Relaxed surfaces of CaMnZr2O6 (R3)

Miller indices refer to the conventional cell with roughly a = 5.4 Å, c = 14.9 Å. A slab's termination, or an adsorbate's site, needn't be the most stable one. Unless it was free, the lattice is the bulk crystal's, which may come from another functional.

A (10-11) slab (8 Ca, 8 Mn, 48 O and 16 Zr atoms), relaxed in r2SCAN+U with the first 32 atoms held:
80
Lattice="-11.0257 0 0 -5.5128 -10.352 0 0 0 23.6097" pbc="T T F"
Zr -13.782 -5.966 8.849
Zr -8.269 -5.966 8.849
Zr -11.026 -0.79 8.849
Zr -5.513 -0.79 8.849
O -9.951 -7.339 9.242
O -4.438 -7.339 9.242
O -7.194 -2.163 9.242
O -1.681 -2.163 9.242
Ca -13.782 -8.996 9.828
Ca -8.269 -8.996 9.828
Ca -11.026 -3.82 9.828
Ca -5.513 -3.82 9.828
O -11.646 -9.765 10.2
O -6.133 -9.765 10.2
O -8.89 -4.589 10.2
O -3.377 -4.589 10.2
O -12.983 -6.869 10.696
O -7.471 -6.869 10.696
O -10.227 -1.693 10.696
O -4.714 -1.693 10.696
Mn -11.026 -7.72 11.088
Mn -5.513 -7.72 11.088
Mn -8.269 -2.544 11.088
Mn -2.756 -2.544 11.088
O -14.952 -9.251 11.793
O -9.439 -9.251 11.793
O -12.196 -4.075 11.793
O -6.683 -4.075 11.793
Zr -13.782 -5.544 12.058
Zr -8.269 -5.544 12.058
Zr -11.026 -0.368 12.058
Zr -5.513 -0.368 12.058
O -9.993 -8.256 6.343
O -4.48 -8.257 6.343
O -7.237 -3.082 6.343
O -1.724 -3.08 6.343
Mn -13.828 -9.17 6.808
Mn -8.315 -9.17 6.808
Mn -11.072 -3.993 6.808
Mn -5.559 -3.994 6.808
O -9.615 -5.467 7.334
O -4.103 -5.468 7.334
O -6.859 -0.292 7.334
O -1.346 -0.291 7.334
Zr -10.918 -7.092 7.535
Zr -5.405 -7.092 7.535
Zr -8.162 -1.916 7.535
Zr -2.649 -1.916 7.535
O -12.876 -7.733 7.951
O -7.363 -7.733 7.95
O -10.12 -2.557 7.95
O -4.607 -2.557 7.951
O -12.037 -5.195 8.266
O -6.524 -5.196 8.267
O -9.28 -0.02 8.267
O -3.768 -0.019 8.266
O -10.075 -6.373 12.566
O -4.562 -6.373 12.562
O -7.319 -1.196 12.566
O -1.806 -1.197 12.563
O -11.97 -8.993 12.892
O -6.457 -8.994 12.896
O -9.214 -3.817 12.892
O -3.701 -3.818 12.897
Zr -13.889 -9.64 13.38
Zr -8.378 -9.637 13.382
Zr -11.133 -4.464 13.38
Zr -5.622 -4.461 13.382
O -12.539 -5.967 13.632
O -7.024 -5.968 13.631
O -9.783 -0.79 13.632
O -4.269 -0.791 13.631
Ca -10.992 -7.624 14.284
Ca -5.469 -7.624 14.281
Ca -8.236 -2.448 14.284
Ca -2.714 -2.448 14.282
O -14.498 -8.499 14.766
O -8.996 -8.499 14.766
O -11.743 -3.323 14.766
O -6.241 -3.324 14.766

A (10-11) slab (8 Ca, 8 Mn, 48 O and 16 Zr atoms), relaxed in r2SCAN+U with the first 24 atoms held:
80
Lattice="-11.0257 0 0 -5.5128 -10.352 0 0 0 23.6097" pbc="T T F"
O -14.498 -8.499 6.343
O -8.996 -8.499 6.344
O -11.743 -3.323 6.343
O -6.241 -3.324 6.343
Ca -10.992 -7.624 6.825
Ca -5.469 -7.624 6.829
Ca -8.236 -2.448 6.825
Ca -2.714 -2.448 6.828
O -12.539 -5.967 7.477
O -7.024 -5.968 7.479
O -9.783 -0.79 7.478
O -4.269 -0.791 7.478
Zr -13.889 -9.64 7.729
Zr -8.378 -9.637 7.727
Zr -11.133 -4.464 7.729
Zr -5.622 -4.461 7.727
O -11.97 -8.993 8.218
O -6.457 -8.994 8.214
O -9.214 -3.817 8.218
O -3.701 -3.818 8.213
O -10.075 -6.373 8.544
O -4.562 -6.373 8.547
O -7.319 -1.196 8.544
O -1.806 -1.197 8.547
Zr -13.773 -5.597 9.034
Zr -8.259 -5.598 9.035
Zr -11.016 -0.421 9.035
Zr -5.503 -0.422 9.035
O -14.962 -9.186 9.324
O -9.449 -9.187 9.325
O -12.206 -4.01 9.324
O -6.693 -4.011 9.324
Mn -11.037 -7.725 9.979
Mn -5.524 -7.725 9.981
Mn -8.28 -2.549 9.979
Mn -2.767 -2.549 9.98
O -12.95 -6.859 10.446
O -7.438 -6.86 10.446
O -10.194 -1.683 10.446
O -4.681 -1.684 10.446
O -11.64 -9.775 10.884
O -6.127 -9.774 10.884
O -8.884 -4.599 10.884
O -3.371 -4.598 10.884
Ca -13.753 -8.973 11.244
Ca -8.24 -8.974 11.244
Ca -10.996 -3.797 11.243
Ca -5.484 -3.798 11.244
O -9.917 -7.363 11.793
O -4.404 -7.363 11.794
O -7.161 -2.187 11.793
O -1.648 -2.187 11.793
Zr -13.788 -5.911 12.322
Zr -8.275 -5.911 12.322
Zr -11.031 -0.735 12.322
Zr -5.519 -0.735 12.322
O -12.01 -5.189 12.829
O -6.497 -5.19 12.829
O -9.253 -0.013 12.829
O -3.741 -0.014 12.829
O -12.891 -7.714 13.17
O -7.378 -7.714 13.171
O -10.135 -2.538 13.17
O -4.622 -2.538 13.17
Zr -10.92 -7.113 13.494
Zr -5.407 -7.113 13.495
Zr -8.164 -1.937 13.494
Zr -2.65 -1.937 13.494
O -9.627 -5.478 13.791
O -4.114 -5.477 13.791
O -6.871 -0.302 13.791
O -1.358 -0.301 13.791
Mn -13.842 -9.165 14.296
Mn -8.329 -9.165 14.296
Mn -11.085 -3.989 14.296
Mn -5.572 -3.989 14.296
O -10.034 -8.276 14.716
O -4.521 -8.276 14.716
O -7.277 -3.1 14.716
O -1.764 -3.1 14.716

A (10-11) slab with H2O added as an adsorbate (8 Ca, 2 H, 8 Mn, 49 O and 16 Zr atoms), relaxed in r2SCAN+U with the first 24 atoms held:
83
Lattice="-11.0257 0 0 -5.5128 -10.352 0 0 0 23.6097" pbc="T T F"
O -9.993 -8.256 6.343
O -4.48 -8.257 6.343
O -7.237 -3.082 6.343
O -1.724 -3.08 6.343
Mn -13.828 -9.17 6.808
Mn -8.315 -9.17 6.808
Mn -11.072 -3.993 6.808
Mn -5.559 -3.994 6.808
O -9.615 -5.467 7.335
O -4.103 -5.468 7.334
O -6.859 -0.292 7.334
O -1.346 -0.291 7.335
Zr -10.918 -7.092 7.535
Zr -5.405 -7.092 7.535
Zr -8.162 -1.916 7.535
Zr -2.649 -1.916 7.535
O -12.876 -7.733 7.951
O -7.363 -7.733 7.951
O -10.12 -2.557 7.951
O -4.607 -2.557 7.951
O -12.037 -5.195 8.267
O -6.524 -5.196 8.267
O -9.28 -0.02 8.267
O -3.768 -0.019 8.266
Zr -13.794 -5.939 8.815
Zr -8.281 -5.941 8.804
Zr -11.038 -0.764 8.809
Zr -5.525 -0.763 8.812
O -9.946 -7.388 9.257
O -4.432 -7.385 9.255
O -7.191 -2.212 9.257
O -1.68 -2.207 9.259
Ca -13.759 -8.995 9.827
Ca -8.245 -8.998 9.83
Ca -11.002 -3.815 9.827
Ca -5.479 -3.818 9.819
O -11.678 -9.818 10.246
O -6.156 -9.813 10.241
O -8.909 -4.647 10.242
O -3.403 -4.642 10.251
O -12.969 -6.891 10.681
O -7.445 -6.896 10.667
O -10.209 -1.712 10.672
O -4.702 -1.72 10.669
Mn -11.042 -7.761 11.107
Mn -5.522 -7.745 11.101
Mn -8.28 -2.572 11.109
Mn -2.773 -2.556 11.139
O -14.982 -9.179 11.732
O -9.473 -9.207 11.729
O -12.233 -4.016 11.729
O -6.686 -4.03 11.728
Zr -13.785 -5.613 12.101
Zr -8.253 -5.635 12.084
Zr -5.521 -0.462 12.099
Zr -11.029 -0.44 12.089
O -10.066 -6.388 12.591
O -4.588 -6.354 12.59
O -7.341 -1.215 12.603
O -1.798 -1.211 12.598
O -11.947 -9.033 12.924
O -6.453 -9.023 12.903
O -9.174 -3.85 12.864
O -3.686 -3.846 12.946
Zr -13.895 -9.606 13.32
Zr -8.391 -9.646 13.32
Zr -11.108 -4.462 13.289
Zr -5.625 -4.43 13.321
O -12.508 -5.961 13.631
O -6.997 -5.949 13.645
O -9.773 -0.765 13.643
O -4.248 -0.823 13.608
Ca -10.982 -7.635 14.304
Ca -5.489 -7.633 14.288
Ca -8.338 -2.45 14.307
Ca -2.638 -2.494 14.39
O -14.489 -8.471 14.718
O -8.974 -8.504 14.72
O -11.576 -3.324 14.727
O -6.292 -3.312 14.768
H -5.119 -2.968 15.644
O -4.196 -2.848 16.107
H -4.238 -3.308 16.947

A (10-11) slab with H2O added as an adsorbate (8 Ca, 2 H, 8 Mn, 49 O and 16 Zr atoms), relaxed in r2SCAN+U with the first 24 atoms held:
83
Lattice="-11.0257 0 0 -5.5128 -10.352 0 0 0 23.6097" pbc="T T F"
O -14.498 -8.499 6.343
O -8.996 -8.499 6.344
O -11.743 -3.323 6.343
O -6.241 -3.324 6.343
Ca -10.992 -7.624 6.825
Ca -5.469 -7.624 6.829
Ca -8.236 -2.448 6.825
Ca -2.714 -2.448 6.828
O -12.539 -5.967 7.477
O -7.024 -5.968 7.479
O -9.783 -0.79 7.478
O -4.269 -0.791 7.478
Zr -13.889 -9.64 7.729
Zr -8.378 -9.637 7.727
Zr -11.133 -4.464 7.729
Zr -5.622 -4.461 7.727
O -11.97 -8.993 8.218
O -6.457 -8.994 8.214
O -9.214 -3.817 8.218
O -3.701 -3.818 8.213
O -10.075 -6.373 8.544
O -4.562 -6.373 8.547
O -7.319 -1.196 8.544
O -1.806 -1.197 8.547
Zr -13.772 -5.6 9.033
Zr -8.261 -5.6 9.033
Zr -11.012 -0.419 9.043
Zr -5.506 -0.423 9.026
O -14.954 -9.191 9.335
O -9.448 -9.186 9.324
O -12.206 -4.008 9.323
O -6.697 -4.016 9.324
Mn -11.061 -7.74 9.966
Mn -5.513 -7.726 9.983
Mn -2.77 -2.55 9.975
Mn -8.281 -2.549 9.977
O -12.964 -6.864 10.446
O -4.684 -1.696 10.426
O -7.439 -6.855 10.458
O -10.181 -1.664 10.464
O -11.649 -9.772 10.865
O -6.117 -9.768 10.901
O -8.903 -4.604 10.88
O -3.376 -4.594 10.877
Ca -8.234 -8.974 11.237
Ca -11.003 -3.777 11.241
Ca -5.491 -3.805 11.243
Ca -13.764 -8.996 11.307
O -9.935 -7.374 11.792
O -4.413 -7.36 11.801
O -7.171 -2.197 11.782
O -1.65 -2.179 11.796
Zr -13.811 -5.908 12.314
Zr -8.291 -5.905 12.318
Zr -5.513 -0.746 12.29
Zr -11.027 -0.723 12.354
O -12.009 -5.203 12.82
O -6.527 -5.177 12.841
O -3.743 -0.003 12.828
O -14.792 -10.344 12.944
O -12.912 -7.697 13.158
O -7.421 -7.708 13.186
O -10.133 -2.538 13.165
O -4.616 -2.544 13.157
Zr -10.956 -7.099 13.457
Zr -5.438 -7.097 13.495
Zr -8.154 -1.906 13.494
Zr -2.653 -1.936 13.493
O -6.836 -0.314 13.725
O -9.647 -5.502 13.804
O -4.133 -5.459 13.777
O -1.374 -0.298 13.808
Mn -8.38 -9.153 14.29
Mn -11.085 -3.986 14.287
Mn -5.589 -3.969 14.295
Mn -13.845 -9.081 14.443
O -7.283 -3.073 14.731
O -1.765 -3.107 14.713
O -10.147 -8.309 14.771
O -4.603 -8.21 14.771
H -11.436 -8.797 15.634
O -12.363 -8.92 16.022
H -12.412 -8.382 16.816

A (10-11) slab with H2O added as an adsorbate (8 Ca, 2 H, 8 Mn, 49 O and 16 Zr atoms), relaxed in r2SCAN+U with the first 24 atoms held:
83
Lattice="-11.0257 0 0 -5.5128 -10.352 0 0 0 23.6097" pbc="T T F"
O -14.498 -8.499 6.343
O -8.996 -8.499 6.344
O -11.743 -3.323 6.343
O -6.241 -3.324 6.343
Ca -10.992 -7.624 6.825
Ca -5.469 -7.624 6.829
Ca -8.236 -2.448 6.825
Ca -2.714 -2.448 6.828
O -12.539 -5.967 7.477
O -7.024 -5.968 7.479
O -9.783 -0.79 7.478
O -4.269 -0.791 7.478
Zr -13.889 -9.64 7.729
Zr -8.378 -9.637 7.727
Zr -11.133 -4.464 7.729
Zr -5.622 -4.461 7.727
O -11.97 -8.993 8.218
O -6.457 -8.994 8.214
O -9.214 -3.817 8.218
O -3.701 -3.818 8.213
O -10.075 -6.373 8.544
O -4.562 -6.373 8.547
O -7.319 -1.196 8.544
O -1.806 -1.197 8.547
Zr -13.772 -5.601 9.035
Zr -8.261 -5.598 9.025
Zr -11.016 -0.415 9.032
Zr -5.503 -0.422 9.035
O -14.962 -9.181 9.324
O -9.454 -9.19 9.325
O -12.205 -4.01 9.324
O -6.693 -4.006 9.321
Mn -11.039 -7.73 9.978
Mn -5.505 -7.712 10.025
Mn -8.279 -2.554 9.981
Mn -2.758 -2.549 9.978
O -12.957 -6.876 10.438
O -7.436 -6.863 10.43
O -10.187 -1.68 10.447
O -4.674 -1.678 10.452
O -11.653 -9.785 10.893
O -6.114 -9.774 10.883
O -8.887 -4.601 10.871
O -3.355 -4.605 10.888
Ca -13.765 -8.973 11.25
Ca -8.229 -8.978 11.234
Ca -10.996 -3.805 11.242
Ca -5.464 -3.794 11.224
O -9.906 -7.368 11.783
O -7.154 -2.202 11.808
O -1.636 -2.184 11.794
O -4.416 -7.363 11.864
Zr -13.793 -5.937 12.323
Zr -8.242 -5.917 12.291
Zr -11.014 -0.732 12.317
Zr -5.517 -0.736 12.327
O -11.993 -5.215 12.833
O -6.475 -5.169 12.775
O -9.23 -0.037 12.844
O -3.738 -0.008 12.83
O -7.352 -7.72 13.136
O -12.864 -7.741 13.172
O -10.126 -2.546 13.163
O -4.605 -2.525 13.175
Zr -10.899 -7.11 13.483
Zr -8.158 -1.974 13.505
Zr -2.632 -1.929 13.494
Zr -5.417 -7.071 13.61
O -9.585 -5.48 13.791
O -4.064 -5.465 13.799
O -6.859 -0.361 13.837
O -1.345 -0.295 13.788
Mn -13.826 -9.179 14.299
Mn -8.314 -9.148 14.276
Mn -11.078 -4.001 14.281
Mn -5.535 -3.979 14.272
O -10.005 -8.254 14.729
O -7.356 -3.227 14.734
O -1.741 -3.091 14.719
O -4.491 -8.281 14.764
H -7.317 -5.204 15.347
O -6.609 -5.876 15.481
H -6.554 -6.07 16.421

A (10-11) slab with H2O added as an adsorbate (8 Ca, 2 H, 8 Mn, 49 O and 16 Zr atoms), relaxed in r2SCAN+U with the first 24 atoms held:
83
Lattice="-11.0257 0 0 -5.5128 -10.352 0 0 0 23.6097" pbc="T T F"
O -9.993 -8.256 6.343
O -4.48 -8.257 6.343
O -7.237 -3.082 6.343
O -1.724 -3.08 6.343
Mn -13.828 -9.17 6.808
Mn -8.315 -9.17 6.808
Mn -11.072 -3.993 6.808
Mn -5.559 -3.994 6.808
O -9.615 -5.467 7.335
O -4.103 -5.468 7.334
O -6.859 -0.292 7.334
O -1.346 -0.291 7.335
Zr -10.918 -7.092 7.535
Zr -5.405 -7.092 7.535
Zr -8.162 -1.916 7.535
Zr -2.649 -1.916 7.535
O -12.876 -7.733 7.951
O -7.363 -7.733 7.951
O -10.12 -2.557 7.951
O -4.607 -2.557 7.951
O -12.037 -5.195 8.267
O -6.524 -5.196 8.267
O -9.28 -0.02 8.267
O -3.768 -0.019 8.266
Zr -13.791 -5.951 8.813
Zr -8.281 -5.941 8.809
Zr -11.036 -0.759 8.798
Zr -5.528 -0.759 8.81
O -7.187 -2.22 9.246
O -9.945 -7.386 9.258
O -4.43 -7.382 9.259
O -1.686 -2.21 9.26
Ca -8.248 -8.992 9.839
Ca -11.015 -3.809 9.832
Ca -5.456 -3.812 9.781
Ca -13.797 -9.022 9.908
O -11.69 -9.817 10.233
O -6.138 -9.775 10.192
O -8.924 -4.647 10.261
O -3.385 -4.642 10.266
O -12.967 -6.895 10.677
O -7.457 -6.88 10.682
O -10.229 -1.708 10.659
O -4.712 -1.713 10.676
Mn -11.061 -7.779 11.098
Mn -5.517 -7.767 11.096
Mn -8.298 -2.564 11.094
Mn -2.776 -2.554 11.096
O -9.516 -9.202 11.731
O -6.645 -4.068 11.677
O -14.983 -9.209 11.82
O -12.228 -4.039 11.758
Zr -13.755 -5.647 12.107
Zr -8.27 -5.61 12.087
Zr -5.613 -0.456 12.092
Zr -10.983 -0.388 12.065
O -7.371 -1.295 12.502
O -10.046 -6.399 12.612
O -4.639 -6.3 12.558
O -1.809 -1.193 12.568
O -6.523 -8.981 12.815
O -12.031 -9.018 12.886
O -9.168 -3.84 12.889
O -3.647 -3.865 12.973
Zr -5.575 -4.467 13.222
Zr -8.41 -9.691 13.272
Zr -11.09 -4.482 13.312
Zr -13.929 -9.588 13.597
O -12.483 -6.001 13.628
O -4.305 -0.866 13.625
O -7.016 -5.811 13.729
O -9.873 -0.759 13.665
Ca -10.946 -7.711 14.28
Ca -5.685 -7.609 14.293
Ca -2.57 -2.464 14.269
Ca -8.361 -2.316 14.36
O -8.896 -8.534 14.706
O -14.68 -8.273 14.725
O -11.622 -3.355 14.745
O -6.108 -3.144 14.743
H -5.696 -2.264 14.763
O -7.514 -0.357 15.238
H -13.289 -10.333 16.079

A (10-11) slab with H2O added as an adsorbate (8 Ca, 2 H, 8 Mn, 49 O and 16 Zr atoms), relaxed in r2SCAN+U with the first 24 atoms held:
83
Lattice="-11.0257 0 0 -5.5128 -10.352 0 0 0 23.6097" pbc="T T F"
O -14.498 -8.499 6.343
O -8.996 -8.499 6.344
O -11.743 -3.323 6.343
O -6.241 -3.324 6.343
Ca -10.992 -7.624 6.825
Ca -5.469 -7.624 6.829
Ca -8.236 -2.448 6.825
Ca -2.714 -2.448 6.828
O -12.539 -5.967 7.477
O -7.024 -5.968 7.479
O -9.783 -0.79 7.478
O -4.269 -0.791 7.478
Zr -13.889 -9.64 7.729
Zr -8.378 -9.637 7.727
Zr -11.133 -4.464 7.729
Zr -5.622 -4.461 7.727
O -11.97 -8.993 8.218
O -6.457 -8.994 8.214
O -9.214 -3.817 8.218
O -3.701 -3.818 8.213
O -10.075 -6.373 8.544
O -4.562 -6.373 8.547
O -7.319 -1.196 8.544
O -1.806 -1.197 8.547
Zr -13.773 -5.597 9.035
Zr -8.259 -5.594 9.033
Zr -11.018 -0.42 9.025
Zr -5.501 -0.425 9.037
O -14.96 -9.185 9.325
O -9.449 -9.186 9.323
O -12.21 -4.011 9.323
O -6.692 -4.008 9.327
Mn -11.032 -7.725 9.976
Mn -5.52 -7.728 9.983
Mn -2.771 -2.553 9.981
Mn -8.261 -2.54 10.016
O -7.434 -6.857 10.447
O -10.193 -1.686 10.431
O -4.684 -1.697 10.441
O -12.943 -6.856 10.451
O -11.623 -9.78 10.889
O -6.135 -9.777 10.873
O -8.878 -4.601 10.883
O -3.379 -4.605 10.887
Ca -13.734 -8.972 11.239
Ca -8.243 -8.977 11.239
Ca -10.99 -3.803 11.233
Ca -5.492 -3.797 11.253
O -9.916 -7.364 11.795
O -4.398 -7.37 11.8
O -7.162 -2.183 11.847
O -1.641 -2.192 11.791
Zr -13.786 -5.913 12.324
Zr -8.272 -5.911 12.318
Zr -5.518 -0.752 12.329
Zr -11.004 -0.742 12.288
O -14.76 -10.342 12.792
O -12.007 -5.187 12.828
O -6.495 -5.197 12.847
O -3.71 -0.039 12.836
O -10.11 -2.546 13.136
O -12.888 -7.706 13.187
O -7.378 -7.721 13.158
O -4.595 -2.553 13.18
Zr -10.913 -7.117 13.498
Zr -5.411 -7.124 13.494
Zr -2.627 -1.937 13.494
Zr -8.167 -1.904 13.587
O -9.622 -5.481 13.796
O -4.108 -5.5 13.809
O -6.833 -0.286 13.791
O -1.301 -0.312 13.815
Mn -13.855 -9.156 14.302
Mn -8.312 -9.174 14.284
Mn -11.067 -3.985 14.274
Mn -5.562 -3.994 14.301
O -10.012 -8.279 14.717
O -4.594 -8.318 14.745
O -1.723 -3.076 14.739
O -7.25 -3.096 14.769
H -10.189 -0.405 15.414
O -9.296 -0.784 15.499
H -9.189 -1.106 16.4

A (10-11) slab with H2O added as an adsorbate (8 Ca, 2 H, 8 Mn, 49 O and 16 Zr atoms), relaxed in r2SCAN+U with the first 24 atoms held:
83
Lattice="-11.0257 0 0 -5.5128 -10.352 0 0 0 23.6097" pbc="T T F"
O -9.993 -8.256 6.343
O -4.48 -8.257 6.343
O -7.237 -3.082 6.343
O -1.724 -3.08 6.343
Mn -13.828 -9.17 6.808
Mn -8.315 -9.17 6.808
Mn -11.072 -3.993 6.808
Mn -5.559 -3.994 6.808
O -9.615 -5.467 7.335
O -4.103 -5.468 7.334
O -6.859 -0.292 7.334
O -1.346 -0.291 7.335
Zr -10.918 -7.092 7.535
Zr -5.405 -7.092 7.535
Zr -8.162 -1.916 7.535
Zr -2.649 -1.916 7.535
O -12.876 -7.733 7.951
O -7.363 -7.733 7.951
O -10.12 -2.557 7.951
O -4.607 -2.557 7.951
O -12.037 -5.195 8.267
O -6.524 -5.196 8.267
O -9.28 -0.02 8.267
O -3.768 -0.019 8.266
Zr -8.282 -5.952 8.782
Zr -13.788 -5.938 8.8
Zr -11.03 -0.755 8.834
Zr -5.53 -0.778 8.799
O -4.413 -7.405 9.233
O -1.636 -2.235 9.218
O -9.963 -7.383 9.259
O -7.203 -2.205 9.267
Ca -10.949 -3.803 9.847
Ca -13.755 -9.002 9.856
Ca -8.31 -9.002 9.867
Ca -5.589 -3.836 9.908
O -8.839 -4.608 10.188
O -3.457 -4.62 10.233
O -11.648 -9.842 10.25
O -6.192 -9.754 10.279
O -7.456 -6.919 10.635
O -13.035 -6.89 10.681
O -10.225 -1.651 10.685
O -4.702 -1.738 10.662
Mn -2.788 -2.617 10.927
Mn -5.524 -7.697 10.984
Mn -11.077 -7.776 11.17
Mn -8.294 -2.574 11.201
O -12.278 -4.12 11.721
O -9.47 -9.195 11.795
O -15.066 -9.144 11.816
O -6.678 -4.12 11.884
Zr -8.248 -5.637 12.041
Zr -13.906 -5.605 12.058
Zr -5.423 -0.472 12.096
Zr -11.195 -0.397 12.107
O -1.819 -1.43 12.286
O -10.109 -6.392 12.463
O -4.686 -6.409 12.452
O -7.268 -1.246 12.553
O -11.965 -9.072 12.816
O -9.262 -3.876 12.77
O -3.832 -3.92 13.069
Zr -13.846 -9.85 13.205
Zr -11.131 -4.685 13.207
O -6.631 -9.265 13.413
Zr -8.675 -9.289 13.624
O -7.091 -6.164 13.596
Zr -5.699 -4.65 13.565
O -9.867 -0.822 13.615
O -12.689 -5.974 13.665
O -4.133 -0.728 13.73
Ca -2.491 -2.462 14.075
Ca -5.168 -7.741 14.287
Ca -9.085 -2.64 14.544
Ca -11.808 -7.813 14.628
O -14.023 -8.673 14.739
O -11.33 -3.387 14.666
O -9.635 -8.283 14.9
O -6.82 -3.405 14.915
O -4.864 -5.679 15.291
H -3.92 -5.577 15.447
H -6.565 -3.696 15.797

A (10-11) slab (8 Ca, 8 Mn, 48 O and 16 Zr atoms), relaxed in r2SCAN+U with the first 24 atoms held:
80
Lattice="-11.0257 0 0 -5.5128 -10.352 0 0 0 23.6097" pbc="T T F"
O -9.993 -8.256 6.343
O -4.48 -8.257 6.343
O -7.237 -3.082 6.343
O -1.724 -3.08 6.343
Mn -13.828 -9.17 6.808
Mn -8.315 -9.17 6.808
Mn -11.072 -3.993 6.808
Mn -5.559 -3.994 6.808
O -9.615 -5.467 7.335
O -4.103 -5.468 7.334
O -6.859 -0.292 7.334
O -1.346 -0.291 7.335
Zr -10.918 -7.092 7.535
Zr -5.405 -7.092 7.535
Zr -8.162 -1.916 7.535
Zr -2.649 -1.916 7.535
O -12.876 -7.733 7.951
O -7.363 -7.733 7.951
O -10.12 -2.557 7.951
O -4.607 -2.557 7.951
O -12.037 -5.195 8.267
O -6.524 -5.196 8.267
O -9.28 -0.02 8.267
O -3.768 -0.019 8.266
Zr -8.286 -5.954 8.789
Zr -13.786 -5.935 8.824
Zr -11.03 -0.758 8.826
Zr -5.53 -0.776 8.793
O -4.398 -7.411 9.222
O -1.64 -2.236 9.219
O -9.958 -7.383 9.257
O -7.201 -2.207 9.258
Ca -13.735 -8.997 9.858
Ca -8.318 -9.005 9.872
Ca -10.97 -3.819 9.856
Ca -5.562 -3.828 9.868
O -11.632 -9.826 10.228
O -8.869 -4.648 10.22
O -6.201 -9.772 10.272
O -3.447 -4.6 10.268
O -13.02 -6.867 10.685
O -7.45 -6.923 10.658
O -10.255 -1.682 10.683
O -4.696 -1.743 10.661
Mn -5.516 -7.73 10.943
Mn -2.764 -2.574 10.937
Mn -11.076 -7.754 11.188
Mn -8.313 -2.578 11.185
O -15.069 -9.202 11.786
O -9.479 -9.207 11.795
O -12.297 -4.054 11.768
O -6.715 -4.043 11.793
Zr -13.928 -5.598 12.102
Zr -8.223 -5.646 12.067
Zr -5.461 -0.468 12.074
Zr -11.181 -0.425 12.103
O -1.861 -1.37 12.349
O -4.632 -6.51 12.378
O -10.067 -6.393 12.472
O -7.31 -1.214 12.475
O -11.986 -9.068 12.812
O -9.231 -3.891 12.796
Zr -13.872 -9.839 13.215
Zr -11.112 -4.665 13.216
O -6.621 -9.222 13.343
O -3.84 -4.016 13.305
Zr -8.663 -9.405 13.594
O -12.633 -6.002 13.636
Zr -5.874 -4.283 13.569
O -9.872 -0.829 13.629
O -6.972 -6.005 13.686
O -4.197 -0.796 13.7
Ca -5.234 -7.712 14.127
Ca -2.47 -2.508 14.127
Ca -11.78 -7.82 14.615
Ca -8.986 -2.648 14.588
O -14.097 -8.59 14.695
O -11.331 -3.406 14.687
O -9.593 -8.345 14.844
O -6.8 -3.209 14.811

A (10-11) slab with NH3 added as an adsorbate (8 Ca, 3 H, 8 Mn, 1 N, 48 O and 16 Zr atoms), relaxed in r2SCAN+U with the first 24 atoms held:
84
Lattice="-11.0257 0 0 -5.5128 -10.352 0 0 0 23.6097" pbc="T T F"
O -14.498 -8.499 6.343
O -8.996 -8.499 6.344
O -11.743 -3.323 6.343
O -6.241 -3.324 6.343
Ca -10.992 -7.624 6.825
Ca -5.469 -7.624 6.829
Ca -8.236 -2.448 6.825
Ca -2.714 -2.448 6.828
O -12.539 -5.967 7.477
O -7.024 -5.968 7.479
O -9.783 -0.79 7.478
O -4.269 -0.791 7.478
Zr -13.889 -9.64 7.729
Zr -8.378 -9.637 7.727
Zr -11.133 -4.464 7.729
Zr -5.622 -4.461 7.727
O -11.97 -8.993 8.218
O -6.457 -8.994 8.214
O -9.214 -3.817 8.218
O -3.701 -3.818 8.213
O -10.075 -6.373 8.544
O -4.562 -6.373 8.547
O -7.319 -1.196 8.544
O -1.806 -1.197 8.547
Zr -13.772 -5.602 9.038
Zr -8.261 -5.599 9.031
Zr -11.012 -0.418 9.045
Zr -5.507 -0.423 9.025
O -14.949 -9.192 9.34
O -9.447 -9.186 9.323
O -12.206 -4.01 9.324
O -6.696 -4.016 9.325
Mn -11.062 -7.738 9.966
Mn -5.511 -7.727 9.983
Mn -8.283 -2.552 9.975
Mn -2.771 -2.552 9.975
O -4.684 -1.699 10.421
O -12.968 -6.868 10.458
O -7.439 -6.849 10.452
O -10.182 -1.662 10.465
O -11.651 -9.767 10.86
O -6.117 -9.765 10.898
O -8.913 -4.6 10.872
O -3.379 -4.593 10.874
Ca -8.236 -8.967 11.236
Ca -11.01 -3.777 11.245
Ca -5.492 -3.804 11.247
Ca -13.76 -8.989 11.323
O -9.948 -7.368 11.788
O -4.418 -7.359 11.803
O -7.171 -2.2 11.774
O -1.651 -2.174 11.797
Zr -13.817 -5.903 12.324
Zr -8.316 -5.902 12.312
Zr -5.505 -0.741 12.285
Zr -11.032 -0.719 12.355
O -12.02 -5.198 12.823
O -3.735 -0.003 12.824
O -6.557 -5.156 12.855
O -14.795 -10.333 12.964
O -12.939 -7.696 13.21
O -7.436 -7.701 13.157
O -10.133 -2.529 13.162
O -4.618 -2.541 13.156
Zr -10.963 -7.113 13.47
Zr -5.471 -7.068 13.48
Zr -8.154 -1.895 13.481
Zr -2.654 -1.931 13.494
O -6.822 -0.328 13.715
O -9.654 -5.495 13.801
O -4.153 -5.443 13.768
O -1.369 -0.291 13.808
Mn -8.37 -9.143 14.29
Mn -11.085 -3.984 14.284
Mn -5.607 -3.95 14.298
Mn -13.953 -9.049 14.466
O -1.763 -3.097 14.717
O -10.122 -8.295 14.757
O -4.699 -8.176 14.796
O -7.287 -3.028 14.76
H -11.653 -9.037 15.789
N -12.581 -9.268 16.179
H -12.529 -10.241 16.463
H -12.725 -8.716 17.016
